Relaxed structures: P63/mmc LiNbO2(0001) on P63/mmc BN(0001)

6 cells of LiNbO2(0001) on 8 of BN(0001), with [01-10] along [11-20]; the film is strained by −0.2% and −0.2% in the plane and +0.2% along its normal. The learned potential PET-MAD placed the film on the substrate, for up to three pairs of terminations. DFT then relaxed up to 6 Å on each side of the interface, with the rest of the substrate held and the rest of the film rigid, and the same atoms of each slab alone.

The interface (48 B, 24 Li, 48 N, 24 Nb and 48 O atoms), relaxed in r2SCAN+rVV10:
192
Lattice="5.0046 0 0 0 8.6682 0 0 0 51.84" pbc="T T F"
N 1.268 0.723 6.517
N 3.77 0.723 6.517
B 0.017 1.445 6.518
B 2.519 1.445 6.518
N 0.017 2.89 6.517
N 2.519 2.89 6.517
B 1.268 3.612 6.518
B 3.77 3.612 6.518
N 1.268 5.057 6.517
N 3.77 5.057 6.517
B 0.017 5.779 6.518
B 2.519 5.779 6.518
N 0.017 7.224 6.517
N 2.519 7.224 6.517
B 1.268 7.946 6.518
B 3.77 7.946 6.518
B 1.242 0.713 9.84
B 3.744 0.713 9.84
N 2.493 1.436 9.84
N 4.995 1.436 9.84
B 2.493 2.88 9.84
B 4.995 2.88 9.84
N 1.241 3.603 9.84
N 3.744 3.603 9.84
B 1.242 5.047 9.84
B 3.744 5.047 9.84
N 2.493 5.77 9.84
N 4.995 5.77 9.84
B 2.493 7.214 9.84
B 4.995 7.214 9.84
N 1.241 7.937 9.84
N 3.744 7.937 9.84
N 1.251 0.722 13.209
N 3.753 0.722 13.209
B 0 1.445 13.209
B 2.502 1.445 13.209
N 0 2.889 13.209
N 2.502 2.889 13.209
B 1.251 3.612 13.209
B 3.753 3.612 13.209
N 1.251 5.056 13.209
N 3.753 5.056 13.209
B 0 5.779 13.209
B 2.502 5.779 13.209
N 0 7.223 13.209
N 2.502 7.223 13.209
B 1.251 7.946 13.209
B 3.753 7.946 13.209
B 1.251 0.722 16.445
B 3.753 0.722 16.445
N 0 1.445 16.445
N 2.502 1.445 16.445
B 0 2.889 16.445
B 2.502 2.889 16.445
N 1.251 3.612 16.445
N 3.753 3.612 16.445
B 1.251 5.056 16.445
B 3.753 5.056 16.445
N 0 5.779 16.445
N 2.502 5.779 16.445
B 0 7.223 16.445
B 2.502 7.223 16.445
N 1.251 7.946 16.445
N 3.753 7.946 16.445
N 1.266 5.031 19.747
N 3.768 5.031 19.745
B 0.015 5.753 19.745
B 2.517 5.753 19.745
N 0.015 7.198 19.746
N 2.517 7.198 19.744
B 1.266 7.92 19.747
B 3.768 7.92 19.748
N 1.267 0.697 19.757
N 3.769 0.697 19.754
B 0.015 1.419 19.756
B 2.518 1.42 19.757
N 0.015 2.864 19.758
N 2.518 2.864 19.756
B 1.266 3.586 19.752
B 3.768 3.587 19.754
B 1.265 0.674 23.04
B 1.262 5.018 23
B 3.758 5.009 23.033
N 0.007 5.733 22.983
N 2.51 5.733 22.988
B 2.516 7.175 23.017
B 5.002 7.178 22.976
N 1.256 7.895 23.038
N 3.76 7.902 22.994
B 3.758 0.673 23.081
N 0.012 1.397 23.112
N 2.509 1.399 23.06
B 2.515 2.844 23.102
B 5.004 2.846 23.097
N 1.256 3.571 23.112
N 3.76 3.567 23.06
Li 0.8 1.365 25.405
Li 0.84 4.229 25.397
Li 0.848 7.148 25.393
O 2.435 1.359 26.318
O 5.002 2.804 26.253
O 2.444 4.245 26.318
O 0.008 5.691 26.252
O 2.446 7.137 26.313
O -0.001 8.58 26.252
Nb 4.122 1.357 27.585
Nb 1.644 2.802 27.634
Nb 4.126 4.248 27.583
Nb 1.646 5.691 27.629
Nb 4.127 7.136 27.581
Nb 1.644 8.581 27.631
O 2.478 1.357 28.947
O 4.957 2.803 28.924
O 2.481 4.248 28.946
O 4.96 5.692 28.921
O 2.481 7.136 28.943
O 4.958 8.58 28.922
Li 0.791 1.357 30.205
Li 3.311 2.803 30.204
Li 0.791 4.247 30.204
Li 3.311 5.692 30.202
Li 0.791 7.136 30.203
Li 3.311 8.58 30.203
O 4.136 1.358 31.477
O 1.634 2.803 31.477
O 4.136 4.247 31.477
O 1.634 5.692 31.477
O 4.136 7.137 31.477
O 1.634 8.581 31.477
Nb 2.469 1.357 32.804
Nb 4.971 2.801 32.804
Nb 2.469 4.246 32.804
Nb 4.971 5.691 32.804
Nb 2.469 7.136 32.804
Nb 4.971 8.58 32.804
O 4.136 1.356 34.13
O 1.633 2.8 34.13
O 4.136 4.245 34.13
O 1.633 5.69 34.13
O 4.136 7.135 34.13
O 1.633 8.579 34.13
Li 0.801 1.356 35.4
Li 3.303 2.801 35.4
Li 0.801 4.246 35.4
Li 3.303 5.69 35.4
Li 0.801 7.135 35.4
Li 3.303 8.58 35.4
O 2.471 1.355 36.671
O 4.973 2.8 36.671
O 2.471 4.245 36.671
O 4.973 5.69 36.671
O 2.471 7.134 36.671
O 4.973 8.579 36.671
Nb 4.139 1.355 37.995
Nb 1.637 2.8 37.995
Nb 4.139 4.244 37.995
Nb 1.637 5.689 37.995
Nb 4.139 7.134 37.995
Nb 1.637 8.579 37.995
O 2.471 1.356 39.32
O 4.973 2.801 39.32
O 2.471 4.246 39.32
O 4.973 5.69 39.32
O 2.471 7.135 39.32
O 4.973 8.58 39.32
Li 0.798 1.357 40.591
Li 3.318 2.8 40.587
Li 0.798 4.247 40.591
Li 3.318 5.69 40.587
Li 0.798 7.136 40.591
Li 3.318 8.579 40.587
O 1.618 2.805 41.824
O 1.618 5.694 41.824
O 1.618 8.583 41.824
O 4.154 1.36 41.858
O 4.154 4.25 41.858
O 4.154 7.139 41.858
Nb 2.458 1.357 43.138
Nb 2.458 4.247 43.138
Nb 2.458 7.136 43.138
Nb 4.985 2.803 43.2
Nb 4.985 5.692 43.2
Nb 4.985 8.582 43.2
O 4.107 1.357 44.525
O 1.658 2.801 44.452
O 4.107 4.247 44.525
O 1.658 5.691 44.452
O 4.107 7.136 44.525
O 1.658 8.58 44.452
Li 3.26 2.804 45.362
Li 3.26 5.694 45.362
Li 3.26 8.583 45.362

The strained slab of P63/mmc LiNbO2(0001) alone (24 Li, 24 Nb and 48 O atoms), relaxed in r2SCAN+rVV10:
96
Lattice="5.0046 0 0 0 8.6682 0 0 0 33.6" pbc="T T F"
Li 0.83 1.353 6.786
Li 0.83 4.243 6.786
Li 0.83 7.132 6.786
O 2.437 1.353 7.731
O 0.005 2.798 7.657
O 2.437 4.243 7.731
O 0.005 5.687 7.657
O 2.437 7.132 7.731
O 0.005 8.577 7.657
Nb 4.125 1.353 8.989
Nb 1.641 2.798 9.039
Nb 4.125 4.243 8.989
Nb 1.641 5.688 9.039
Nb 4.125 7.132 8.989
Nb 1.641 8.577 9.039
O 4.955 2.798 10.327
O 4.955 5.688 10.327
O 4.955 8.577 10.327
O 2.48 1.353 10.35
O 2.48 4.243 10.35
O 2.48 7.132 10.35
Li 0.789 1.354 11.616
Li 3.308 2.799 11.613
Li 0.789 4.244 11.616
Li 3.308 5.688 11.613
Li 0.789 7.133 11.616
Li 3.308 8.578 11.613
O 4.131 1.354 12.878
O 1.629 2.799 12.878
O 4.131 4.244 12.878
O 1.629 5.689 12.878
O 4.131 7.133 12.878
O 1.629 8.578 12.878
Nb 2.464 1.353 14.204
Nb 4.966 2.798 14.204
Nb 2.464 4.243 14.204
Nb 4.966 5.687 14.204
Nb 2.464 7.132 14.204
Nb 4.966 8.577 14.204
O 4.131 1.352 15.53
O 1.629 2.797 15.53
O 4.131 4.242 15.53
O 1.629 5.686 15.53
O 4.131 7.131 15.53
O 1.629 8.576 15.53
Li 0.796 1.353 16.8
Li 3.299 2.797 16.8
Li 0.796 4.242 16.8
Li 3.299 5.687 16.8
Li 0.796 7.132 16.8
Li 3.299 8.576 16.8
O 2.466 1.352 18.071
O 4.968 2.797 18.071
O 2.466 4.241 18.071
O 4.968 5.686 18.071
O 2.466 7.131 18.071
O 4.968 8.575 18.071
Nb 4.135 1.351 19.395
Nb 1.632 2.796 19.395
Nb 4.135 4.241 19.395
Nb 1.632 5.686 19.395
Nb 4.135 7.13 19.395
Nb 1.632 8.575 19.395
O 2.466 1.353 20.72
O 4.968 2.797 20.72
O 2.466 4.242 20.72
O 4.968 5.687 20.72
O 2.466 7.132 20.72
O 4.968 8.576 20.72
Li 0.794 1.354 21.992
Li 3.313 2.797 21.987
Li 0.794 4.243 21.992
Li 3.313 5.686 21.987
Li 0.794 7.133 21.992
Li 3.313 8.576 21.987
O 1.613 2.801 23.224
O 1.613 5.691 23.224
O 1.613 8.58 23.224
O 4.15 1.357 23.258
O 4.15 4.246 23.258
O 4.15 7.136 23.258
Nb 2.454 1.354 24.538
Nb 2.454 4.243 24.538
Nb 2.454 7.133 24.538
Nb 4.98 2.799 24.6
Nb 4.98 5.689 24.6
Nb 4.98 8.578 24.6
O 4.102 1.354 25.926
O 1.653 2.798 25.853
O 4.102 4.243 25.926
O 1.653 5.687 25.853
O 4.102 7.133 25.926
O 1.653 8.577 25.853
Li 3.255 2.801 26.762
Li 3.255 5.69 26.762
Li 3.255 8.579 26.762
